Relaxed structures from a DFT study of interstitial H in amorphous In-Ga-Zn oxide (In:Ga:Zn = 4:2:3)

They can include metastable forms and reference structures, such as a clean host or a free molecule. Learned potentials proposed many of the starting structures, and made any amorphous part.

A periodic cell (Ga16HIn32O96Zn24, charge -1), relaxed in HSE06:
169
Lattice="12.9333 0 0 0 12.9333 0 0 0 12.9333" pbc="T T T"
O 10.604 9.852 0.008
Zn 3.539 1.954 0.144
Zn 2.868 4.766 0.254
O 1.97 0.762 0.524
Zn 9.886 1.225 0.512
Ga 11.43 8.282 0.548
O 5.199 0.955 0.572
Zn 8.854 10.595 0.661
Ga 6.919 1.556 0.76
O 1.333 5.772 0.763
O 0.276 8.812 0.75
In 11.653 11.517 1.004
O 7.005 3.321 1.073
O 9.689 12.335 1.234
Zn 5.443 4.41 1.404
O 8.808 5.667 1.372
Zn 1.808 7.557 1.361
O 6.495 8.268 1.422
In 3.456 10.241 1.387
O 0.119 2.588 1.494
O 3.701 3.474 1.544
O 3.65 8.15 1.592
O 11.714 4.991 1.925
O 9.793 2.569 2
O 10.59 7.764 2.097
Zn 1.038 0.949 2.227
Ga 11.518 3.168 2.212
O 5.232 10.916 2.216
Zn 5.282 12.847 2.227
Zn 7.489 6.869 2.26
O 7.199 0.659 2.388
Ga 10.304 6.017 2.44
O 12.58 12.645 2.432
Zn 0.563 5.413 2.538
O 8.187 10.503 2.456
In 8.185 3.933 2.68
Ga 6.579 9.567 2.701
O 6.512 5.299 2.848
O 11.336 10.273 2.781
Zn 0.265 9.161 2.852
O 2.037 10.202 2.909
Ga 8.421 12.322 2.908
O 0.966 7.253 3.174
In 3.149 3.377 3.532
Zn 4.045 8.029 3.654
O 7.954 8.132 3.682
In 9.826 9.039 3.656
O 1.934 1.687 3.771
O 11.657 2.713 3.982
O 1.38 4.415 3.992
O 9.602 5.259 3.981
O 3.799 6.056 3.954
O 9.831 12.819 4
O 4.79 0.262 4.107
O 5.074 3.249 4.176
In 12.039 11.759 4.215
O 5.594 9.268 4.298
Zn 6.217 1.644 4.428
In 9.923 1.873 4.524
O 8.008 2.746 4.451
Zn 0.453 2.757 4.709
In 5.505 5.159 4.684
O 7.424 11.998 4.65
O 12.865 9.749 4.766
In 1.949 6.377 4.927
O 10.885 7.568 4.923
In 1.944 10.22 5.039
In 5.528 11.332 5.054
In 2.869 0.436 5.212
O 1.02 12.259 5.178
O 2.956 8.341 5.292
Zn 6.949 8.096 5.366
Ga 10.312 5.933 5.589
O 9.508 9.865 5.557
O 3.551 11.391 5.68
O 6.574 6.287 5.901
Ga 12.181 8.481 5.879
In 9.195 11.851 5.868
O 3.293 2.232 6.136
O 11.288 12.341 6.069
O 0.562 7.274 6.22
O 11.598 4.872 6.348
O 6.321 1.751 6.451
O 0.117 2.002 6.534
Zn 7.951 2.888 6.527
O 9.783 2.123 6.615
O 2.094 4.953 6.654
Zn 1.701 3.022 7.139
O 9.414 6.599 7.147
O 7.236 8.888 7.107
In 0.123 12.81 7.059
Ga 4.764 2.512 7.214
O 4.846 4.383 7.312
Zn 2.801 8.368 7.262
In 9.431 8.759 7.341
O 1.621 10.016 7.303
O 5.623 11.426 7.307
O 11.542 9.174 7.438
O 2.193 0.13 7.605
In 11.49 3.095 7.568
Zn 6.549 5.531 7.646
In 0.23 5.811 7.601
O 8.423 12.481 7.624
Zn 6.58 0.182 7.689
In 3.309 11.283 7.842
O 7.644 3.976 8.047
Ga 3.33 5.092 8.109
Ga 5.98 9.753 8.085
Zn 9.545 0.898 8.288
O 4.155 9.388 8.345
O 2.445 6.846 8.352
O 0.293 3.968 8.545
O 4.892 1.168 8.582
O 2.76 3.086 8.8
Ga 10.093 5.903 8.768
O 11.756 6.695 8.837
In 0.109 9.813 8.774
O 12.604 11.851 8.861
O 10.335 4.118 8.967
O 11.087 1.565 9.212
O 6.139 6.408 9.264
O 9.043 9.032 9.339
In 2.732 1.085 9.364
O 7.878 1.396 9.558
Ga 7.678 3.279 9.721
O 6.318 9.507 9.879
O 3.063 11.617 9.944
O 3.411 5.279 10.015
In 7.517 7.725 10.085
Ga 2.425 7.088 10.222
O 1.616 8.943 10.218
In 1.495 4.134 10.281
O 9.164 6.438 10.26
In 11.91 0.021 10.506
In 5.574 1.26 10.582
O 5.988 3.321 10.561
Zn 12.166 7.33 10.559
O 11.965 9.326 10.551
O 9.88 12.137 10.619
O 0.952 0.956 10.667
In 3.609 9.734 10.691
In 10.737 3.166 10.804
O 0.933 6.195 10.823
In 10.006 10.042 10.828
O 6.604 12.349 10.833
Ga 8.331 0.136 10.9
In 5.348 5.338 10.873
O 8.716 3.639 11.149
O 3.675 0.98 11.238
O 3.849 7.721 11.231
Ga 6.485 10.583 11.373
O 12.618 3.837 11.454
In 2.063 12.417 11.807
O 6.951 6.666 11.887
Zn 0.586 9.757 11.894
O 8.141 10.124 11.931
O 2.289 3.308 12.044
O 11.313 1.466 12.094
In 8.905 5.507 12.139
O 12.8 11.699 12.133
O 11.376 6.907 12.306
O 5.069 9.911 12.301
O 8.184 1.062 12.468
In 0.502 2.155 12.463
H 10.489 4.572 12.454
Zn 12.709 5.483 12.532
O 2.443 10.515 12.531
O 4.664 5.553 12.888
In 5.152 7.694 12.923

A periodic cell (Ga16HIn32O96Zn24, charge -1), relaxed in r2SCAN:
169
Lattice="12.9333 0 0 0 12.9333 0 0 0 12.9333" pbc="T T T"
O 4.573 5.501 0.029
In 5.103 7.632 0.041
Zn 3.569 1.92 0.173
Zn 2.811 4.706 0.324
Ga 11.278 8.299 0.396
O 1.992 0.737 0.543
Zn 9.866 1.248 0.5
Zn 8.893 10.757 0.64
O 5.18 0.849 0.655
O 0.171 8.696 0.678
Ga 6.897 1.478 0.823
O 1.325 5.793 0.793
In 11.686 11.511 1.015
O 6.944 3.249 1.122
O 8.848 5.666 1.23
O 6.621 8.322 1.286
O 9.751 12.412 1.329
Zn 5.407 4.361 1.431
Zn 1.802 7.579 1.394
O 0.135 2.565 1.544
In 3.434 10.243 1.469
O 3.664 3.398 1.579
O 3.674 8.137 1.648
O 11.725 4.994 1.827
O 9.803 2.591 1.965
O 10.501 7.806 1.993
Zn 1.075 0.916 2.249
Ga 11.525 3.171 2.228
Zn 7.535 6.87 2.179
Ga 10.318 6.046 2.348
O 5.243 10.873 2.295
Zn 5.259 12.815 2.307
O 8.23 10.489 2.428
O 7.209 0.641 2.493
O 12.611 12.63 2.463
In 8.195 3.936 2.635
Zn 0.556 5.403 2.566
Ga 6.635 9.513 2.708
O 6.531 5.344 2.787
O 11.35 10.256 2.791
Zn 0.172 9.106 2.856
O 1.958 10.149 2.92
Ga 8.451 12.292 2.973
O 0.956 7.247 3.193
In 3.179 3.352 3.614
Zn 4.1 7.975 3.725
O 7.95 8.11 3.653
In 9.826 9.043 3.667
O 1.941 1.652 3.79
O 9.594 5.27 3.867
O 11.632 2.758 4.012
O 1.368 4.395 4.009
O 3.808 6.002 3.974
O 5.154 3.25 4.131
O 9.861 12.779 4.08
O 4.818 0.26 4.17
O 5.635 9.186 4.311
In 12.035 11.747 4.256
Zn 6.29 1.65 4.394
In 9.895 1.862 4.535
O 8.023 2.798 4.461
Zn 0.456 2.712 4.683
In 5.582 5.162 4.667
O 7.466 11.883 4.682
O 10.965 7.509 4.761
O 12.845 9.723 4.795
In 1.952 6.35 4.963
In 5.53 11.28 5.026
In 1.926 10.159 5.07
O 1.023 12.226 5.214
In 2.875 0.408 5.251
O 2.993 8.292 5.35
Zn 7.07 8.073 5.417
Ga 10.282 5.945 5.493
O 9.542 9.768 5.651
O 3.552 11.333 5.666
O 6.641 6.265 5.925
Ga 12.138 8.427 5.863
In 9.211 11.781 5.963
O 3.306 2.293 6.059
O 0.535 7.232 6.229
O 11.303 12.265 6.161
O 11.502 4.844 6.345
O 6.355 1.773 6.424
O 0.14 1.972 6.505
O 9.748 2.041 6.631
Zn 7.977 2.892 6.636
O 2.035 4.933 6.711
O 9.404 6.653 7.012
Ga 4.79 2.55 7.141
Zn 1.698 2.992 7.124
In 0.151 12.788 7.106
O 7.249 8.836 7.188
O 4.808 4.409 7.304
Zn 2.898 8.354 7.324
O 1.7 9.972 7.335
O 5.596 11.437 7.297
In 11.458 3.015 7.501
O 11.618 9.061 7.483
O 2.267 0.166 7.585
In 0.153 5.764 7.595
In 9.465 8.847 7.643
Zn 6.538 0.195 7.689
Zn 6.492 5.534 7.687
O 8.36 12.493 7.675
In 3.335 11.286 7.862
O 7.615 4.023 8.128
Ga 6.025 9.806 8.097
Ga 3.299 5.086 8.157
Zn 9.556 0.811 8.435
O 2.46 6.855 8.399
O 4.226 9.411 8.499
O 4.928 1.267 8.551
O 0.169 3.929 8.597
Ga 9.962 5.769 8.563
O 2.7 3.101 8.799
In 0.155 9.732 8.802
O 10.149 3.966 8.898
O 11.618 6.529 8.853
O 12.754 11.779 8.898
O 11.243 1.494 9.134
O 5.826 6.45 9.21
In 2.794 1.098 9.401
O 8.211 1.564 9.772
O 6.702 9.651 9.815
Ga 8 3.453 9.856
O 8.886 6.383 9.911
O 3.068 11.673 9.983
O 3.312 5.239 10.088
In 7.267 7.658 10.07
In 1.4 4.108 10.305
Ga 2.387 7.064 10.277
O 1.611 8.938 10.256
O 9.955 12.138 10.39
In 5.696 1.45 10.53
Zn 12.066 7.248 10.52
O 6.544 12.483 10.495
In 11.965 12.861 10.505
O 11.917 9.206 10.572
In 9.848 9.942 10.601
O 0.982 0.966 10.689
In 10.824 3.019 10.679
O 6.245 3.439 10.652
In 3.571 9.738 10.733
O 0.841 6.206 10.839
In 5.259 5.283 10.911
Ga 8.357 12.901 10.989
O 3.795 1.101 11.253
O 3.788 7.711 11.31
Ga 6.434 10.79 11.276
O 9.053 3.947 11.363
O 12.495 3.869 11.569
O 6.742 6.565 11.85
O 8.758 8.244 11.766
In 2.082 12.398 11.83
Zn 0.551 9.705 11.902
O 8.144 10.998 11.873
In 8.946 5.965 12.038
O 11.316 1.401 12.084
O 2.211 3.304 12.067
O 12.87 11.659 12.14
O 5.14 9.932 12.188
O 11.148 6.74 12.274
O 8.143 1.021 12.498
In 0.477 2.126 12.502
H 8.195 8.57 12.488
Zn 12.712 5.523 12.595
O 2.461 10.474 12.579
O 10.575 9.955 12.878

A periodic cell (Ga16HIn32O96Zn24, charge -1), relaxed in HSE06:
169
Lattice="12.9333 0 0 0 12.9333 0 0 0 12.9333" pbc="T T T"
O 4.582 5.504 0.008
In 5.094 7.638 0.024
Zn 3.558 1.907 0.177
Zn 2.818 4.706 0.304
Ga 11.279 8.296 0.411
O 1.978 0.74 0.534
Zn 9.873 1.246 0.496
Zn 8.905 10.777 0.621
O 5.184 0.867 0.658
O 0.17 8.699 0.684
Ga 6.903 1.474 0.824
O 1.324 5.779 0.793
In 11.686 11.488 1.032
O 6.952 3.239 1.135
O 8.851 5.676 1.222
O 6.584 8.304 1.298
O 9.779 12.411 1.331
Zn 5.42 4.363 1.404
Zn 1.792 7.567 1.386
O 0.095 2.524 1.525
In 3.402 10.236 1.479
O 3.671 3.408 1.57
O 3.659 8.145 1.623
O 9.797 2.609 1.945
O 11.726 4.982 1.857
O 10.516 7.794 2.009
Zn 1.058 0.906 2.242
Ga 11.514 3.165 2.232
Zn 7.535 6.876 2.186
O 5.217 10.869 2.236
Ga 10.316 6.036 2.344
Zn 5.278 12.801 2.303
O 8.2 10.504 2.395
O 7.209 0.624 2.48
O 12.651 12.559 2.474
In 8.201 3.931 2.634
Zn 0.558 5.407 2.572
Ga 6.614 9.534 2.68
O 6.542 5.332 2.782
O 11.341 10.242 2.823
Zn 0.182 9.097 2.881
O 1.974 10.133 2.952
Ga 8.443 12.283 2.977
O 0.969 7.239 3.199
In 3.165 3.335 3.582
O 7.952 8.128 3.65
Zn 4.078 8.009 3.721
In 9.831 9.024 3.684
O 1.945 1.643 3.787
O 9.59 5.28 3.869
O 11.625 2.718 4.003
O 1.386 4.388 4.008
O 3.809 6.042 3.976
O 9.841 12.79 4.083
O 4.824 0.252 4.175
O 5.112 3.268 4.158
O 5.626 9.219 4.288
In 12.05 11.727 4.266
Zn 6.266 1.673 4.414
O 8.024 2.791 4.448
In 9.887 1.859 4.551
In 5.566 5.181 4.632
Zn 0.45 2.707 4.682
O 7.466 11.855 4.681
O 10.97 7.515 4.781
O 12.864 9.723 4.813
In 1.964 6.354 4.968
In 5.535 11.288 5.05
In 1.935 10.168 5.094
O 1.035 12.228 5.23
In 2.878 0.405 5.252
Zn 7.051 8.072 5.404
O 2.986 8.304 5.363
Ga 10.289 5.947 5.496
O 9.567 9.776 5.658
O 3.558 11.345 5.683
O 6.594 6.266 5.917
Ga 12.153 8.427 5.874
In 9.219 11.777 5.948
O 3.302 2.257 6.093
O 11.312 12.277 6.139
O 0.537 7.213 6.22
O 11.507 4.837 6.332
O 6.351 1.787 6.441
O 0.143 1.979 6.512
O 9.76 2.068 6.631
Zn 7.98 2.886 6.663
O 2.044 4.941 6.718
O 9.415 6.651 7.018
Zn 1.706 2.996 7.141
In 0.15 12.797 7.101
Ga 4.779 2.539 7.165
O 7.255 8.856 7.158
O 4.8 4.388 7.349
Zn 2.909 8.367 7.338
O 5.602 11.437 7.298
O 1.706 9.979 7.354
In 11.468 3.023 7.507
O 11.632 9.057 7.49
O 2.254 0.153 7.615
In 0.142 5.755 7.576
In 9.474 8.851 7.64
O 8.377 12.517 7.64
Zn 6.545 0.192 7.688
Zn 6.482 5.518 7.68
In 3.331 11.291 7.877
Ga 6.034 9.803 8.088
O 7.628 4.027 8.154
Ga 3.296 5.094 8.166
Zn 9.568 0.819 8.435
O 2.488 6.862 8.406
O 4.238 9.432 8.505
O 4.924 1.257 8.565
O 0.187 3.941 8.586
Ga 9.972 5.777 8.572
O 2.687 3.086 8.828
O 11.634 6.526 8.844
In 0.15 9.755 8.804
O 10.185 3.982 8.894
O 12.733 11.793 8.886
O 11.253 1.505 9.135
O 5.851 6.44 9.219
In 2.772 1.093 9.413
O 8.232 1.566 9.778
O 6.74 9.639 9.789
Ga 7.974 3.438 9.878
O 8.91 6.41 9.92
O 3.051 11.664 9.994
O 3.315 5.239 10.09
In 7.276 7.651 10.077
In 1.398 4.116 10.301
Ga 2.384 7.068 10.274
O 1.598 8.945 10.256
O 9.958 12.138 10.386
In 5.664 1.433 10.537
Zn 12.062 7.259 10.511
O 6.55 12.492 10.499
In 11.958 12.864 10.504
O 11.907 9.219 10.561
In 9.84 9.942 10.565
O 0.973 0.951 10.699
In 10.818 3.024 10.669
O 6.226 3.414 10.669
In 3.552 9.743 10.743
O 0.845 6.206 10.834
In 5.266 5.279 10.901
Ga 8.363 12.906 10.986
O 3.777 1.089 11.25
Ga 6.454 10.78 11.24
O 9.053 3.965 11.342
O 3.764 7.722 11.318
O 12.491 3.864 11.551
O 6.742 6.566 11.841
O 8.763 8.247 11.768
O 8.154 10.995 11.849
In 2.064 12.396 11.835
Zn 0.532 9.712 11.902
In 8.948 5.974 12.034
O 11.31 1.414 12.061
O 2.191 3.306 12.059
O 5.159 9.914 12.128
O 12.859 11.663 12.149
O 11.156 6.745 12.279
O 8.146 1.008 12.504
In 0.468 2.129 12.488
H 8.2 8.574 12.481
Zn 12.724 5.523 12.573
O 2.47 10.492 12.588
O 10.587 9.948 12.894
